Relaxed structures from a DFT study of S on Si's site next to interstitial O in Si (Fd-3m)

They can include metastable forms, forms that only their symmetry keeps from distorting, and reference structures, such as a clean host or a free molecule. Many lattices were held, and may come from another functional. Learned potentials proposed many of the starting structures, and made any amorphous part.

A supercell with the defect (1 O, 1 S and 63 Si atoms, charge +2), relaxed in r2SCAN:
65
Lattice="10.8884 0 0 0 0 10.8885 0 -10.8885 0" pbc="T T T"
Si 6.129 -4.738 0.624
Si 0.653 -10.183 0.668
Si 3.394 -7.453 0.689
Si 8.831 -7.478 0.686
Si 0.673 -4.763 0.721
Si 8.843 -2.043 0.656
Si 6.116 -10.128 0.79
S 3.279 -1.959 0.804
Si 7.466 -6.1 2.04
Si 10.187 -3.389 2.037
Si 7.487 -0.692 2.029
Si 4.738 -8.78 2.084
Si 10.185 -8.842 2.061
Si 2.028 -6.129 2.058
Si 4.794 -3.431 2.088
Si 1.942 -0.613 2.141
Si 3.414 -10.184 3.431
Si 8.836 -10.224 3.406
Si 0.666 -7.491 3.417
Si 6.135 -7.477 3.41
Si 3.364 -4.762 3.413
Si 8.849 -4.769 3.395
Si 0.654 -2.075 3.43
Si 6.122 -2.011 3.409
Si 4.77 -6.144 4.736
Si 7.494 -3.414 4.742
Si 7.483 -8.856 4.762
Si 2.021 -8.842 4.786
Si 10.204 -6.125 4.766
Si 2.044 -3.391 4.786
Si 4.762 -0.67 4.774
Si 10.215 -0.676 4.758
Si 0.679 -10.224 6.137
Si 6.124 -10.213 6.133
Si 3.397 -7.479 6.139
Si 8.859 -7.514 6.113
Si 0.687 -4.77 6.123
Si 6.161 -4.839 6.056
Si 8.872 -2.054 6.099
Si 3.426 -2.045 6.13
Si 4.81 -3.491 7.364
Si 7.53 -0.684 7.442
Si 10.211 -8.856 7.488
Si 4.774 -8.845 7.499
Si 7.508 -6.158 7.465
Si 2.043 -6.1 7.505
Si 10.228 -3.415 7.478
Si 2.055 -0.693 7.486
Si 6.333 -2.293 8.64
Si 8.837 -10.21 8.846
Si 0.672 -7.476 8.837
Si 6.126 -7.479 8.843
Si 8.915 -4.838 8.813
Si 3.46 -4.737 8.841
Si 0.673 -2.011 8.849
Si 3.293 -10.128 8.856
O 5.262 -1.659 9.705
Si 1.998 -8.779 10.233
Si 7.471 -8.843 10.197
Si 4.768 -6.125 10.203
Si 10.236 -6.143 10.204
Si 7.607 -3.491 10.164
Si 1.995 -3.433 10.176
Si 10.197 -0.668 10.207
Si 4.553 -0.419 10.418

A supercell with the defect (1 O, 1 S and 63 Si atoms, charge +2), relaxed in HSE06:
65
Lattice="10.8884 0 0 0 0 10.8885 0 -10.8885 0" pbc="T T T"
Si 6.13 -4.741 0.626
Si 0.654 -10.186 0.668
Si 3.393 -7.453 0.692
Si 8.833 -7.482 0.685
Si 0.672 -4.764 0.722
Si 8.843 -2.043 0.66
Si 6.116 -10.13 0.795
S 3.287 -1.975 0.798
Si 7.468 -6.103 2.039
Si 10.188 -3.391 2.038
Si 7.487 -0.691 2.034
Si 4.738 -8.78 2.086
Si 10.187 -8.844 2.063
Si 2.027 -6.129 2.06
Si 4.79 -3.431 2.086
Si 1.951 -0.62 2.134
Si 3.417 -10.188 3.431
Si 8.835 -10.222 3.409
Si 0.666 -7.494 3.419
Si 6.135 -7.478 3.412
Si 3.361 -4.763 3.415
Si 8.85 -4.772 3.395
Si 0.657 -2.077 3.428
Si 6.122 -2.011 3.412
Si 4.768 -6.144 4.735
Si 7.495 -3.417 4.741
Si 7.482 -8.855 4.765
Si 2.023 -8.845 4.785
Si 10.205 -6.127 4.768
Si 2.044 -3.391 4.789
Si 4.763 -0.672 4.778
Si 10.219 -0.675 4.754
Si 0.679 -10.225 6.138
Si 6.125 -10.215 6.136
Si 3.399 -7.482 6.139
Si 8.858 -7.514 6.117
Si 0.688 -4.773 6.126
Si 6.161 -4.842 6.056
Si 8.88 -2.057 6.092
Si 3.426 -2.047 6.133
Si 4.812 -3.494 7.364
Si 7.54 -0.687 7.432
Si 10.211 -8.856 7.489
Si 4.773 -8.848 7.502
Si 7.507 -6.158 7.467
Si 2.046 -6.103 7.505
Si 10.23 -3.416 7.48
Si 2.054 -0.691 7.488
Si 6.334 -2.288 8.632
Si 8.837 -10.212 8.846
Si 0.667 -7.471 8.837
Si 6.126 -7.481 8.845
Si 8.909 -4.833 8.816
Si 3.462 -4.741 8.841
Si 3.279 -10.118 8.859
Si 0.672 -2.01 8.851
O 5.256 -1.615 9.66
Si 1.99 -8.771 10.236
Si 7.47 -8.847 10.198
Si 4.769 -6.127 10.205
Si 10.233 -6.138 10.205
Si 7.6 -3.484 10.166
Si 1.999 -3.431 10.18
Si 10.196 -0.668 10.208
Si 4.547 -0.41 10.416

A supercell with the defect (1 O, 1 S and 63 Si atoms, charge +2), relaxed in PBEsol:
65
Lattice="10.8884 0 0 0 0 10.8885 0 -10.8885 0" pbc="T T T"
Si 6.126 -4.731 0.623
Si 0.654 -10.182 0.667
Si 8.829 -7.475 0.688
Si 3.396 -7.448 0.687
Si 0.673 -4.763 0.724
Si 8.846 -2.041 0.656
Si 6.121 -10.129 0.79
S 3.275 -1.96 0.808
Si 7.462 -6.094 2.039
Si 10.185 -3.39 2.038
Si 7.489 -0.695 2.029
Si 4.737 -8.778 2.079
Si 10.184 -8.842 2.061
Si 2.026 -6.132 2.061
Si 4.783 -3.426 2.082
Si 1.938 -0.612 2.144
Si 3.416 -10.182 3.427
Si 8.836 -10.226 3.406
Si 0.664 -7.494 3.419
Si 6.137 -7.478 3.407
Si 3.36 -4.761 3.413
Si 8.848 -4.769 3.396
Si 0.652 -2.081 3.433
Si 6.119 -2.011 3.407
Si 4.768 -6.146 4.731
Si 7.491 -3.412 4.742
Si 7.484 -8.857 4.759
Si 2.021 -8.843 4.786
Si 10.204 -6.124 4.767
Si 2.045 -3.39 4.791
Si 4.763 -0.667 4.772
Si 10.215 -0.677 4.758
Si 0.682 -10.228 6.137
Si 6.124 -10.209 6.131
Si 3.393 -7.475 6.14
Si 8.861 -7.516 6.112
Si 0.685 -4.77 6.125
Si 6.164 -4.844 6.052
Si 8.87 -2.053 6.101
Si 3.43 -2.043 6.129
Si 4.811 -3.493 7.359
Si 7.529 -0.677 7.442
Si 10.214 -8.857 7.486
Si 4.775 -8.843 7.497
Si 7.51 -6.16 7.463
Si 2.044 -6.094 7.509
Si 10.228 -3.412 7.481
Si 2.057 -0.696 7.486
Si 6.339 -2.297 8.635
Si 8.84 -10.207 8.846
Si 0.675 -7.477 8.834
Si 6.127 -7.477 8.842
Si 8.919 -4.843 8.81
Si 3.462 -4.731 8.842
Si 3.292 -10.127 8.852
Si 0.675 -2.011 8.852
O 5.248 -1.691 9.717
Si 2.001 -8.776 10.235
Si 7.472 -8.841 10.195
Si 4.77 -6.122 10.2
Si 10.241 -6.145 10.205
Si 7.613 -3.493 10.166
Si 2.001 -3.428 10.186
Si 10.198 -0.666 10.206
Si 4.546 -0.424 10.425

A supercell with the defect (1 O, 1 S and 63 Si atoms, charge +2), relaxed in RPBE:
65
Lattice="10.8884 0 0 0 0 10.8885 0 -10.8885 0" pbc="T T T"
Si 6.128 -4.734 0.624
Si 0.651 -10.182 0.667
Si 3.395 -7.45 0.688
Si 8.83 -7.477 0.687
Si 0.672 -4.765 0.722
Si 8.843 -2.043 0.655
Si 6.123 -10.123 0.796
S 3.275 -1.963 0.808
Si 7.464 -6.097 2.037
Si 10.185 -3.39 2.036
Si 7.489 -0.694 2.03
Si 4.736 -8.777 2.085
Si 10.184 -8.842 2.061
Si 2.026 -6.132 2.06
Si 4.79 -3.432 2.088
Si 1.937 -0.61 2.146
Si 3.415 -10.183 3.431
Si 8.836 -10.225 3.406
Si 0.665 -7.494 3.418
Si 6.137 -7.476 3.409
Si 3.361 -4.763 3.414
Si 8.849 -4.769 3.394
Si 0.652 -2.079 3.432
Si 6.121 -2.011 3.41
Si 4.768 -6.145 4.734
Si 7.493 -3.414 4.742
Si 7.483 -8.857 4.76
Si 2.022 -8.843 4.788
Si 10.204 -6.125 4.766
Si 2.044 -3.391 4.789
Si 4.762 -0.67 4.774
Si 10.217 -0.675 4.757
Si 0.681 -10.227 6.138
Si 6.124 -10.211 6.131
Si 3.396 -7.478 6.141
Si 8.86 -7.516 6.112
Si 0.687 -4.771 6.124
Si 6.164 -4.842 6.053
Si 8.875 -2.054 6.097
Si 3.427 -2.045 6.13
Si 4.81 -3.494 7.36
Si 7.535 -0.679 7.436
Si 10.212 -8.857 7.488
Si 4.774 -8.845 7.499
Si 7.509 -6.161 7.464
Si 2.044 -6.098 7.507
Si 10.228 -3.414 7.478
Si 2.056 -0.695 7.487
Si 6.345 -2.297 8.628
Si 8.838 -10.208 8.846
Si 0.672 -7.475 8.835
Si 6.126 -7.478 8.843
Si 8.918 -4.842 8.81
Si 3.46 -4.735 8.841
Si 0.672 -2.012 8.85
Si 3.288 -10.122 8.853
O 5.263 -1.664 9.708
Si 1.997 -8.776 10.235
Si 7.471 -8.843 10.196
Si 4.768 -6.124 10.203
Si 10.238 -6.145 10.205
Si 7.611 -3.494 10.164
Si 1.994 -3.435 10.179
Si 10.196 -0.667 10.206
Si 4.549 -0.408 10.426
